Relaxed structures: Pbcm PbO(100) on Fm-3m Rb2S(111)

2 cells of PbO(100) on 2 of Rb2S(111), with [010] along [10-1]; the film is strained by +0.0% and −0.8% in the plane and +0.6% along its normal. The learned potential PET-MAD placed the film on the substrate, for up to three pairs of terminations. DFT then relaxed up to 6 Å on each side of the interface, with the rest of the substrate held and the rest of the film rigid, and the same atoms of each slab alone.

The interface (32 O, 32 Pb, 20 Rb and 10 S atoms), relaxed in r2SCAN+rVV10:
94
Lattice="5.4566 0 0 0 9.4512 0 0 0 57.6" pbc="T T F"
Rb 2.728 1.582 6.839
Rb 0 6.307 6.839
S 0.002 3.163 8.004
S 2.73 7.889 8.004
Rb 0.002 0.004 9.162
Rb 2.73 4.73 9.162
Rb 0 3.15 11.385
Rb 2.728 7.876 11.385
S 0 0 12.499
S 2.728 4.726 12.499
Rb 2.728 1.575 13.613
Rb 0 6.301 13.613
Rb 0 0 15.84
Rb 2.728 4.726 15.84
S 2.728 1.575 16.954
S 0 6.301 16.954
Rb 0 3.15 18.068
Rb 2.728 7.876 18.068
Rb 2.728 1.575 20.296
Rb 0 6.301 20.296
S 0 3.15 21.409
S 2.728 7.876 21.409
Rb 2.727 4.726 22.513
Rb 0.006 9.448 22.534
Rb 0.004 3.15 24.741
Rb 2.74 7.883 24.757
S 0.046 0.002 25.916
S 2.701 4.731 25.851
Rb 2.808 1.596 26.912
Rb 5.397 6.294 26.899
Pb 1.298 0.993 30.196
Pb 4.163 3.399 30.174
Pb 1.353 5.726 30.218
Pb 4.152 8.122 30.168
O 4.591 5.75 30.738
O 4.581 1.022 30.752
O 0.881 3.4 30.773
O 0.87 8.125 30.773
O 3.605 3.399 32.328
O 3.6 8.124 32.328
O 1.856 1.03 32.356
O 1.871 5.759 32.365
Pb 4.043 1.015 32.907
Pb 1.433 3.367 32.923
Pb 4.06 5.747 32.9
Pb 1.428 8.109 32.924
Pb 1.359 1.019 36.124
Pb 4.196 3.368 36.124
Pb 1.359 5.745 36.124
Pb 4.196 8.094 36.124
O 4.636 1.008 36.699
O 0.92 3.377 36.698
O 4.636 5.734 36.699
O 0.92 8.102 36.698
O 1.906 1.008 38.289
O 3.649 3.378 38.291
O 1.906 5.733 38.289
O 3.649 8.104 38.291
Pb 4.088 1.016 38.865
Pb 1.467 3.369 38.864
Pb 4.088 5.741 38.865
Pb 1.467 8.095 38.864
Pb 1.359 1.019 42.076
Pb 4.196 3.368 42.076
Pb 1.359 5.745 42.076
Pb 4.196 8.094 42.076
O 4.636 1.008 42.651
O 0.92 3.377 42.651
O 4.636 5.734 42.651
O 0.92 8.102 42.651
O 1.906 1.008 44.242
O 3.649 3.378 44.244
O 1.906 5.733 44.242
O 3.649 8.104 44.244
Pb 4.088 1.016 44.818
Pb 1.467 3.369 44.816
Pb 4.088 5.741 44.818
Pb 1.467 8.095 44.816
Pb 1.381 1.023 48.033
Pb 4.215 3.386 48.035
Pb 1.381 5.749 48.033
Pb 4.215 8.112 48.035
O 4.655 1.026 48.602
O 0.942 3.39 48.597
O 4.655 5.752 48.602
O 0.942 8.116 48.597
O 1.92 1.026 50.194
O 3.676 3.39 50.196
O 1.92 5.752 50.194
O 3.676 8.115 50.196
Pb 4.109 1.02 50.76
Pb 1.486 3.383 50.758
Pb 4.109 5.745 50.76
Pb 1.486 8.109 50.758

The strained slab of Pbcm PbO(100) alone (32 O and 32 Pb atoms), relaxed in r2SCAN+rVV10:
64
Lattice="5.4566 0 0 0 9.4512 0 0 0 33.6" pbc="T T F"
Pb 1.399 1.028 6.51
Pb 4.242 3.391 6.511
Pb 1.399 5.754 6.51
Pb 4.242 8.117 6.511
O 4.673 1.031 7.086
O 0.968 3.394 7.088
O 4.673 5.757 7.086
O 0.968 8.119 7.088
O 1.948 1.032 8.659
O 3.691 3.394 8.659
O 1.948 5.757 8.659
O 3.691 8.12 8.659
Pb 4.128 1.028 9.238
Pb 1.511 3.391 9.24
Pb 4.128 5.754 9.238
Pb 1.511 8.117 9.24
Pb 1.382 1.025 12.452
Pb 4.218 3.374 12.452
Pb 1.382 5.751 12.452
Pb 4.218 8.099 12.452
O 4.658 1.014 13.027
O 0.942 3.382 13.026
O 4.658 5.739 13.027
O 0.942 8.108 13.026
O 1.929 1.013 14.618
O 3.671 3.384 14.62
O 1.929 5.739 14.618
O 3.671 8.11 14.62
Pb 4.111 1.022 15.193
Pb 1.49 3.375 15.192
Pb 4.111 5.747 15.193
Pb 1.49 8.101 15.192
Pb 1.382 1.025 18.405
Pb 4.218 3.374 18.405
Pb 1.382 5.751 18.405
Pb 4.218 8.099 18.405
O 4.658 1.014 18.98
O 0.942 3.382 18.979
O 4.658 5.739 18.98
O 0.942 8.108 18.979
O 1.929 1.013 20.57
O 3.671 3.384 20.572
O 1.929 5.739 20.57
O 3.671 8.11 20.572
Pb 4.111 1.022 21.146
Pb 1.49 3.375 21.145
Pb 4.111 5.747 21.146
Pb 1.49 8.101 21.145
Pb 1.404 1.029 24.362
Pb 4.237 3.392 24.363
Pb 1.404 5.754 24.362
Pb 4.237 8.117 24.363
O 4.678 1.032 24.93
O 0.964 3.396 24.925
O 4.678 5.757 24.93
O 0.964 8.121 24.925
O 1.943 1.032 26.523
O 3.698 3.396 26.525
O 1.943 5.757 26.523
O 3.698 8.121 26.525
Pb 4.132 1.026 27.088
Pb 1.509 3.389 27.086
Pb 4.132 5.751 27.088
Pb 1.509 8.114 27.086
